Relaxed structures from a DFT study of the ligand transfer F* + TiCl4 → Cl* + TiFCl3, which hands Cl to a top Al atom (originally bonded to 5 F) on α-AlF3(11-20)

They can include metastable forms and reference structures, such as a clean host or a free molecule. Learned potentials proposed many of the starting structures, and made any amorphous part.

A slab (32 Al and 96 F atoms), relaxed in r2SCAN+rVV10 with the first 20 atoms held:
128
Lattice="11.8504 0 0 4.3882 11.694 0 0 0 25" pbc="T T F"
F 0.965 1.328 6.005
F 8.915 1.521 6.021
F 5.028 4.251 6.005
F 12.96 4.435 6.013
F 9.062 7.156 6.022
F 5.164 7.356 6.008
F 13.143 10.1 6.006
F 9.213 10.267 6
F 6.961 2.878 6.901
F 11.018 5.801 6.902
F 15.077 8.724 6.902
F 7.287 11.648 6.902
Al 1.901 1.391 7.354
Al 7.961 1.445 7.357
Al 5.964 4.315 7.354
Al 12.016 4.366 7.356
Al 10.017 7.234 7.358
Al 4.225 7.288 7.354
Al 8.283 10.21 7.353
Al 14.081 10.161 7.354
F 12.882 2.877 7.973
F 5.094 5.802 7.972
F 9.154 8.725 7.973
F 13.212 11.648 7.974
F 6.494 0.763 8.127
F 3.365 2.068 8.13
F 10.551 3.69 8.133
F 7.427 4.993 8.131
F 2.761 6.608 8.129
F 11.483 7.913 8.131
F 6.82 9.534 8.131
F 15.545 10.841 8.128
F 1.314 0.501 8.757
F 8.543 2.333 8.762
F 5.372 3.424 8.755
F 12.602 5.255 8.759
F 9.437 6.347 8.764
F 4.814 8.178 8.757
F 13.491 9.27 8.756
F 8.873 11.102 8.753
F 10.856 1.419 9.236
F 3.061 4.337 9.236
F 7.126 7.266 9.237
F 11.181 10.184 9.235
Al 3.949 2.849 9.665
Al 9.969 2.908 9.668
Al 8.01 5.775 9.668
Al 14.027 5.827 9.665
Al 12.067 8.695 9.666
Al 6.237 8.754 9.667
Al 16.128 11.623 9.665
Al 10.297 11.675 9.663
F 4.93 1.415 10.12
F 8.987 4.34 10.127
F 13.05 7.263 10.123
F 5.256 10.187 10.122
F 7.318 0.605 10.568
F 2.546 2.223 10.579
F 11.373 3.533 10.581
F 6.599 5.151 10.57
F 3.587 6.451 10.569
F 10.665 8.07 10.581
F 7.641 9.38 10.58
F 14.718 10.998 10.568
F 0.514 0.764 11.153
F 9.348 2.069 11.154
F 4.572 3.686 11.152
F 13.404 4.992 11.154
F 8.632 6.611 11.157
F 5.615 7.916 11.153
F 12.69 9.533 11.152
F 9.672 10.839 11.151
F 6.959 2.878 11.595
F 11.018 5.802 11.616
F 15.078 8.725 11.594
F 7.287 11.648 11.614
Al 1.919 1.388 12.068
Al 7.937 1.443 12.055
Al 5.98 4.312 12.056
Al 11.999 4.368 12.069
Al 10.038 7.235 12.07
Al 4.206 7.29 12.056
Al 8.268 10.215 12.068
Al 14.099 10.159 12.055
F 12.885 2.878 12.495
F 5.092 5.801 12.489
F 9.153 8.726 12.495
F 13.212 11.648 12.488
F 6.508 0.87 12.954
F 3.34 1.962 12.982
F 10.578 3.793 12.983
F 7.408 4.885 12.957
F 2.777 6.717 12.956
F 11.459 7.809 12.984
F 6.847 9.64 12.982
F 15.528 10.732 12.955
F 1.329 0.608 13.602
F 8.514 2.224 13.593
F 5.402 3.53 13.593
F 12.589 5.148 13.604
F 9.448 6.456 13.605
F 4.783 8.073 13.593
F 13.522 9.377 13.592
F 8.858 10.996 13.602
F 10.851 1.416 13.753
F 3.067 4.34 13.755
F 7.118 7.262 13.753
F 11.186 10.187 13.754
Al 3.942 2.857 14.376
Al 9.974 2.897 14.376
Al 2.207 5.833 14.368
Al 7.98 5.771 14.368
Al 6.243 8.745 14.376
Al 12.063 8.706 14.377
Al 16.099 11.617 14.366
Al 10.327 11.68 14.366
F 4.935 1.416 14.826
F 8.983 4.339 14.825
F 13.054 7.263 14.826
F 5.252 10.188 14.825
F 6.907 0.079 15.691
F 3.024 2.812 15.738
F 10.889 2.938 15.741
F 7.017 5.682 15.697
F 3.174 5.924 15.694
F 11.15 8.667 15.743
F 7.158 8.786 15.74
F 15.131 11.525 15.692

A slab (32 Al, 4 Cl, 96 F and 1 Ti atoms), relaxed in r2SCAN+rVV10 with the first 20 atoms held:
133
Lattice="11.8504 0 0 4.3882 11.694 0 0 0 25" pbc="T T F"
F 0.965 1.328 6.005
F 8.915 1.521 6.021
F 5.028 4.251 6.005
F 12.96 4.435 6.013
F 9.062 7.156 6.022
F 5.164 7.356 6.008
F 13.143 10.1 6.006
F 9.213 10.267 6
F 6.961 2.878 6.901
F 11.018 5.801 6.902
F 15.077 8.724 6.902
F 7.287 11.648 6.902
Al 1.901 1.391 7.354
Al 7.961 1.445 7.357
Al 5.964 4.315 7.354
Al 12.016 4.366 7.356
Al 10.017 7.234 7.358
Al 4.225 7.288 7.354
Al 8.283 10.21 7.353
Al 14.081 10.161 7.354
F 12.884 2.877 7.973
F 5.096 5.801 7.973
F 9.153 8.725 7.973
F 13.211 11.648 7.973
F 6.496 0.767 8.135
F 3.362 2.06 8.147
F 10.551 3.686 8.13
F 7.43 4.997 8.127
F 2.763 6.608 8.124
F 11.484 7.918 8.123
F 6.822 9.538 8.144
F 15.545 10.84 8.131
F 12.604 5.259 8.748
F 1.314 0.503 8.761
F 8.541 2.332 8.764
F 5.379 3.422 8.758
F 9.444 6.348 8.766
F 4.81 8.181 8.754
F 13.491 9.271 8.756
F 8.873 11.103 8.755
F 10.853 1.414 9.239
F 3.072 4.334 9.227
F 7.127 7.269 9.236
F 11.18 10.187 9.232
Al 3.956 2.851 9.673
Al 9.968 2.905 9.668
Al 8.017 5.781 9.662
Al 14.03 5.825 9.656
Al 6.227 8.748 9.677
Al 12.066 8.695 9.66
Al 16.129 11.622 9.669
Al 10.296 11.673 9.667
F 4.934 1.415 10.128
F 8.987 4.341 10.124
F 13.046 7.261 10.115
F 5.252 10.187 10.13
F 7.309 0.602 10.588
F 2.569 2.231 10.62
F 11.376 3.523 10.572
F 6.608 5.155 10.563
F 3.579 6.435 10.577
F 10.657 8.081 10.57
F 7.626 9.383 10.597
F 14.718 10.991 10.57
F 13.408 4.969 11.112
F 5.587 7.902 11.146
F 12.676 9.538 11.147
F 0.522 0.767 11.159
F 9.348 2.064 11.155
F 4.59 3.684 11.164
F 8.625 6.621 11.154
F 9.665 10.84 11.158
F 6.975 2.882 11.601
F 10.995 5.8 11.558
F 15.037 8.693 11.596
F 7.296 11.664 11.656
Al 6.01 4.329 12.045
Al 12.002 4.388 12.044
Al 1.912 1.399 12.093
Al 7.943 1.441 12.067
Al 10.046 7.235 12.056
Al 4.174 7.267 12.077
Al 14.089 10.145 12.05
Al 8.266 10.209 12.078
F 12.882 2.891 12.504
F 5.104 5.794 12.494
F 9.165 8.725 12.497
F 13.211 11.642 12.493
F 15.528 10.713 12.937
F 6.515 0.883 12.999
F 10.589 3.799 12.969
F 7.424 4.899 12.973
F 2.786 6.659 13.01
F 11.483 7.796 12.965
F 6.857 9.636 13.007
F 3.304 1.968 13.087
F 12.588 5.245 13.485
F 4.787 8.116 13.548
F 1.313 0.609 13.623
F 8.524 2.227 13.599
F 5.458 3.528 13.587
F 9.464 6.461 13.594
F 13.517 9.375 13.592
F 8.863 10.984 13.615
F 10.845 1.404 13.717
F 3.048 4.287 13.825
F 7.109 7.251 13.799
F 11.208 10.192 13.769
Al 4.036 2.9 14.392
Al 10.001 2.896 14.36
Al 8.018 5.777 14.388
Al 6.227 8.741 14.392
Al 12.062 8.681 14.373
Al 16.071 11.602 14.35
Al 10.32 11.656 14.383
Al 14.013 5.789 14.488
F 9.023 4.335 14.82
F 5.228 10.189 14.834
F 4.896 1.4 14.851
F 13.106 7.303 14.885
F 10.92 2.891 15.724
F 11.059 8.583 15.674
F 15.092 11.529 15.67
F 6.817 0.031 15.764
F 13.402 4.848 15.846
F 7.148 5.703 15.78
Cl 3.949 6.254 15.782
F 7.13 8.813 15.764
F 3.581 3.194 15.993
Ti 2.752 4.596 17.48
Cl 1.588 2.917 18.233
Cl 4.661 4.408 18.52
Cl 13.696 6.277 18.522

A slab (32 Al, 4 Cl, 96 F and 1 Ti atoms), relaxed in r2SCAN+rVV10 with the first 20 atoms held:
133
Lattice="11.8504 0 0 4.3882 11.694 0 0 0 25" pbc="T T F"
F 0.965 1.328 6.005
F 8.915 1.521 6.021
F 5.028 4.251 6.005
F 12.96 4.435 6.013
F 9.062 7.156 6.022
F 5.164 7.356 6.008
F 13.143 10.1 6.006
F 9.213 10.267 6
F 6.961 2.878 6.901
F 11.018 5.801 6.902
F 15.077 8.724 6.902
F 7.287 11.648 6.902
Al 1.901 1.391 7.354
Al 7.961 1.445 7.357
Al 5.964 4.315 7.354
Al 12.016 4.366 7.356
Al 10.017 7.234 7.358
Al 4.225 7.288 7.354
Al 8.283 10.21 7.353
Al 14.081 10.161 7.354
F 12.882 2.877 7.973
F 5.093 5.801 7.971
F 9.155 8.724 7.973
F 13.214 11.649 7.974
F 6.492 0.763 8.117
F 3.365 2.07 8.127
F 10.551 3.688 8.137
F 7.423 4.995 8.145
F 2.761 6.609 8.13
F 11.485 7.91 8.127
F 6.826 9.538 8.145
F 15.544 10.839 8.132
F 8.872 11.106 8.747
F 1.312 0.501 8.758
F 8.537 2.337 8.761
F 5.374 3.425 8.756
F 12.599 5.255 8.76
F 9.441 6.346 8.767
F 4.821 8.175 8.759
F 13.495 9.266 8.752
F 10.852 1.418 9.237
F 3.06 4.336 9.235
F 11.184 10.184 9.21
F 7.135 7.271 9.252
Al 3.951 2.848 9.663
Al 9.959 2.901 9.673
Al 8.019 5.781 9.682
Al 14.024 5.826 9.664
Al 12.067 8.697 9.657
Al 6.241 8.756 9.679
Al 16.125 11.621 9.666
Al 10.3 11.673 9.652
F 4.93 1.414 10.116
F 8.987 4.34 10.137
F 13.049 7.263 10.121
F 5.253 10.187 10.126
F 7.317 0.603 10.558
F 2.546 2.221 10.575
F 11.366 3.535 10.576
F 6.606 5.163 10.587
F 3.581 6.447 10.574
F 10.671 8.078 10.583
F 7.632 9.377 10.615
F 14.72 11.003 10.581
F 12.685 9.544 11.131
F 9.68 10.822 11.121
F 0.51 0.761 11.155
F 9.33 2.053 11.15
F 4.569 3.691 11.151
F 13.404 4.987 11.153
F 8.658 6.619 11.169
F 5.613 7.916 11.162
F 6.946 2.878 11.601
F 11.044 5.821 11.636
F 15.083 8.729 11.58
F 7.278 11.641 11.61
Al 1.92 1.384 12.059
Al 7.91 1.427 12.066
Al 5.977 4.315 12.059
Al 11.993 4.359 12.06
Al 4.196 7.292 12.052
Al 10.068 7.26 12.088
Al 8.294 10.236 12.084
Al 14.086 10.151 12.054
F 12.88 2.869 12.486
F 5.081 5.804 12.494
F 9.176 8.745 12.517
F 13.188 11.628 12.5
F 6.479 0.837 12.939
F 3.338 1.959 12.979
F 10.57 3.783 12.967
F 7.393 4.894 12.981
F 2.76 6.738 12.969
F 11.473 7.874 13.006
F 15.499 10.719 12.993
F 6.903 9.655 13.058
F 13.51 9.31 13.546
F 8.918 11.075 13.543
F 1.327 0.613 13.599
F 8.507 2.243 13.565
F 5.393 3.541 13.598
F 12.583 5.111 13.603
F 9.468 6.454 13.606
F 4.779 8.073 13.59
F 3.069 4.349 13.709
F 10.826 1.396 13.752
F 7.135 7.271 13.773
F 11.194 10.192 14.041
Al 2.196 5.803 14.348
Al 3.922 2.876 14.361
Al 9.963 2.886 14.361
Al 8.005 5.775 14.374
Al 6.225 8.728 14.394
Al 16.107 11.628 14.373
Al 5.962 0.065 14.478
Al 12.101 8.69 14.48
F 8.989 4.333 14.822
F 5.256 10.191 14.822
F 4.909 1.472 14.873
F 12.982 7.17 14.859
F 7.226 0.562 15.448
F 10.714 8.233 15.495
F 2.974 2.861 15.709
F 10.907 2.956 15.71
F 3.159 5.906 15.681
F 7.127 5.734 15.765
F 15.253 11.603 15.779
F 6.96 8.65 15.864
Cl 12.868 9.554 16.523
Cl 9.209 10.652 16.456
Ti 10.691 9.191 17.318
Cl 9.786 7.383 18.093
Cl 11.162 10.21 19.174

A slab (32 Al, 4 Cl, 96 F and 1 Ti atoms), relaxed in r2SCAN+rVV10 with the first 20 atoms held:
133
Lattice="11.8504 0 0 4.3882 11.694 0 0 0 25" pbc="T T F"
F 0.965 1.328 6.005
F 8.915 1.521 6.021
F 5.028 4.251 6.005
F 12.96 4.435 6.013
F 9.062 7.156 6.022
F 5.164 7.356 6.008
F 13.143 10.1 6.006
F 9.213 10.267 6
F 6.961 2.878 6.901
F 11.018 5.801 6.902
F 15.077 8.724 6.902
F 7.287 11.648 6.902
Al 1.901 1.391 7.354
Al 7.961 1.445 7.357
Al 5.964 4.315 7.354
Al 12.016 4.366 7.356
Al 10.017 7.234 7.358
Al 4.225 7.288 7.354
Al 8.283 10.21 7.353
Al 14.081 10.161 7.354
F 12.879 2.876 7.974
F 5.094 5.802 7.972
F 9.157 8.726 7.974
F 13.212 11.648 7.972
F 6.5 0.764 8.141
F 3.371 2.077 8.099
F 7.428 4.982 8.133
F 2.761 6.619 8.132
F 6.813 9.525 8.1
F 15.539 10.84 8.142
F 10.557 3.698 8.159
F 11.478 7.905 8.157
F 1.313 0.498 8.75
F 5.375 3.421 8.75
F 8.874 11.105 8.746
F 8.542 2.33 8.769
F 12.607 5.259 8.761
F 9.432 6.343 8.766
F 4.81 8.182 8.752
F 13.492 9.273 8.761
F 10.85 1.422 9.248
F 3.062 4.351 9.21
F 7.124 7.252 9.21
F 11.186 10.18 9.247
Al 3.94 2.851 9.637
Al 6.247 8.751 9.638
Al 9.96 2.905 9.686
Al 7.998 5.767 9.67
Al 14.039 5.835 9.668
Al 12.076 8.698 9.682
Al 16.135 11.626 9.672
Al 10.29 11.671 9.671
F 4.921 1.419 10.114
F 8.976 4.336 10.139
F 13.061 7.267 10.135
F 5.266 10.183 10.116
F 2.519 2.239 10.521
F 7.667 9.363 10.521
F 7.305 0.587 10.601
F 11.343 3.533 10.634
F 6.589 5.135 10.581
F 3.598 6.467 10.581
F 10.694 8.069 10.633
F 14.731 11.015 10.6
F 0.521 0.787 11.136
F 4.531 3.711 11.116
F 5.656 7.891 11.116
F 9.665 10.816 11.134
F 9.327 2.069 11.178
F 13.408 4.998 11.156
F 8.628 6.606 11.158
F 12.711 9.533 11.174
F 7.287 11.648 11.542
F 6.923 2.846 11.607
F 11.018 5.801 11.646
F 15.114 8.756 11.606
Al 1.956 1.407 12.032
Al 8.231 10.196 12.031
Al 7.919 1.431 12.082
Al 5.921 4.27 12.056
Al 12.012 4.376 12.094
Al 10.025 7.227 12.094
Al 4.266 7.332 12.056
Al 14.117 10.17 12.081
F 12.905 2.898 12.493
F 5.094 5.801 12.514
F 9.134 8.706 12.493
F 13.213 11.648 12.527
F 3.4 2.002 12.873
F 7.369 4.859 12.94
F 2.818 6.746 12.939
F 6.788 9.601 12.874
F 6.534 0.838 13.033
F 15.505 10.763 13.028
F 10.604 3.865 13.103
F 11.435 7.739 13.098
F 1.343 0.603 13.511
F 8.843 11.001 13.51
F 8.518 2.256 13.61
F 5.332 3.457 13.551
F 12.655 5.196 13.604
F 9.385 6.406 13.603
F 4.858 8.145 13.551
F 13.518 9.347 13.608
F 10.89 1.493 13.819
F 11.147 10.11 13.822
F 3.069 4.338 13.934
F 7.126 7.27 13.942
Al 7.895 5.731 14.338
Al 2.293 5.872 14.337
Al 9.946 2.919 14.43
Al 12.089 8.682 14.429
Al 10.262 11.608 14.386
Al 16.16 11.688 14.383
Al 3.853 2.746 14.46
Al 6.335 8.86 14.463
F 4.833 1.298 14.848
F 5.352 10.306 14.848
F 8.868 4.373 14.916
F 13.17 7.232 14.913
F 2.445 2.3 15.258
F 7.741 9.313 15.261
F 6.649 5.495 15.51
F 3.532 6.107 15.515
F 6.798 0.005 15.748
F 15.224 11.588 15.737
F 10.705 2.968 15.883
F 11.326 8.623 15.88
Cl 4.731 3.561 16.544
Cl 5.457 8.042 16.543
Ti 5.095 5.801 17.023
Cl 6.703 5.514 18.457
Cl 3.492 6.092 18.461

A slab (32 Al, 1 Cl and 95 F atoms), relaxed in r2SCAN+rVV10 with the first 20 atoms held:
128
Lattice="11.8504 0 0 4.3882 11.694 0 0 0 25" pbc="T T F"
F 0.965 1.328 6.005
F 8.915 1.521 6.021
F 5.028 4.251 6.005
F 12.96 4.435 6.013
F 9.062 7.156 6.022
F 5.164 7.356 6.008
F 13.143 10.1 6.006
F 9.213 10.267 6
F 6.961 2.878 6.901
F 11.018 5.801 6.902
F 15.077 8.724 6.902
F 7.287 11.648 6.902
Al 1.901 1.391 7.354
Al 7.961 1.445 7.357
Al 5.964 4.315 7.354
Al 12.016 4.366 7.356
Al 10.017 7.234 7.358
Al 4.225 7.288 7.354
Al 8.283 10.21 7.353
Al 14.081 10.161 7.354
F 12.882 2.877 7.973
F 5.094 5.802 7.972
F 9.154 8.725 7.973
F 13.212 11.648 7.974
F 6.495 0.763 8.128
F 3.366 2.069 8.126
F 10.552 3.691 8.135
F 7.426 4.992 8.135
F 2.76 6.608 8.126
F 11.482 7.912 8.133
F 6.821 9.533 8.129
F 15.545 10.842 8.124
F 1.315 0.5 8.756
F 8.544 2.334 8.763
F 5.372 3.424 8.755
F 12.601 5.255 8.759
F 9.437 6.347 8.765
F 4.814 8.179 8.756
F 13.49 9.27 8.756
F 8.873 11.102 8.754
F 10.857 1.421 9.235
F 3.06 4.336 9.233
F 7.127 7.264 9.237
F 11.18 10.183 9.237
Al 3.948 2.849 9.663
Al 9.97 2.909 9.67
Al 8.01 5.775 9.671
Al 14.027 5.827 9.663
Al 12.067 8.694 9.666
Al 6.238 8.753 9.664
Al 16.128 11.623 9.661
Al 10.296 11.675 9.664
F 4.929 1.415 10.12
F 8.988 4.34 10.129
F 13.05 7.262 10.122
F 5.256 10.187 10.12
F 7.316 0.607 10.57
F 2.542 2.221 10.571
F 11.372 3.535 10.587
F 6.602 5.152 10.579
F 3.59 6.451 10.562
F 10.667 8.07 10.587
F 7.643 9.377 10.578
F 14.715 10.999 10.56
F 0.51 0.765 11.149
F 4.571 3.687 11.15
F 5.617 7.914 11.148
F 9.347 2.069 11.156
F 13.406 4.992 11.153
F 8.635 6.609 11.161
F 12.688 9.533 11.153
F 9.671 10.839 11.152
F 6.959 2.88 11.605
F 11.023 5.804 11.626
F 15.075 8.724 11.581
F 7.282 11.642 11.604
Al 4.205 7.293 12.048
Al 14.101 10.159 12.048
Al 1.917 1.384 12.061
Al 7.938 1.443 12.058
Al 5.975 4.313 12.062
Al 12.006 4.37 12.075
Al 10.039 7.236 12.075
Al 8.266 10.214 12.067
F 12.89 2.876 12.494
F 5.086 5.802 12.489
F 9.151 8.725 12.498
F 13.213 11.646 12.487
F 2.772 6.717 12.943
F 15.534 10.732 12.94
F 6.51 0.87 12.959
F 3.352 1.952 12.957
F 10.587 3.796 12.993
F 7.394 4.884 12.979
F 11.453 7.812 13.001
F 6.847 9.639 12.982
F 1.33 0.601 13.595
F 8.52 2.219 13.595
F 5.387 3.528 13.595
F 12.6 5.152 13.608
F 9.443 6.459 13.611
F 4.78 8.091 13.573
F 13.53 9.376 13.588
F 8.857 10.999 13.6
F 3.052 4.33 13.74
F 10.86 1.42 13.75
F 7.101 7.254 13.768
F 11.186 10.188 13.762
Al 3.925 2.841 14.364
Al 9.977 2.894 14.38
Al 2.229 5.836 14.37
Al 7.983 5.772 14.383
Al 6.238 8.747 14.376
Al 12.076 8.714 14.383
Al 16.095 11.614 14.358
Al 10.325 11.682 14.37
F 4.93 1.418 14.829
F 8.984 4.334 14.826
F 13.062 7.255 14.824
F 5.247 10.189 14.829
F 6.9 0.088 15.698
F 2.938 2.738 15.677
F 7.072 5.711 15.749
F 7.17 8.809 15.73
F 15.089 11.497 15.655
F 10.883 2.927 15.751
F 11.209 8.697 15.777
Cl 3.527 5.978 16.02
